Relaxed structures: CuGa2 with Sn on 3 of 14 Ga sites

The cell and atoms relaxed within their starting symmetry. The learned potential PET-MAD chose the sites of any additives.

The crystal (Cu7Ga11Sn3), relaxed in r2SCAN:
21
Lattice="6.4905 -0.0048 0.0137 1.2929 7.055 -0.0962 2.6105 2.0558 7.576" pbc="T T T"
Ga 4.455 1.737 0.423
Ga 7.1 4.751 0.737
Cu 5.235 6.383 1.068
Ga 1.929 0.867 1.379
Ga 4.631 3.86 1.768
Cu 2.639 5.644 2.197
Ga 7.163 7.394 2.461
Sn 1.91 3.114 2.836
Cu 6.417 5.003 3.168
Ga 4.541 6.717 3.563
Ga 5.775 2.433 3.97
Cu 3.971 4.27 4.197
Ga 8.4 5.951 4.602
Ga 3.28 1.773 5.056
Cu 7.74 3.367 5.489
Ga 5.933 5.099 5.614
Ga 8.509 8.036 6.015
Cu 5.315 2.755 6.451
Sn 3.263 4.57 6.822
Sn 5.863 7.306 7.122
Cu 8.97 2.082 7.587
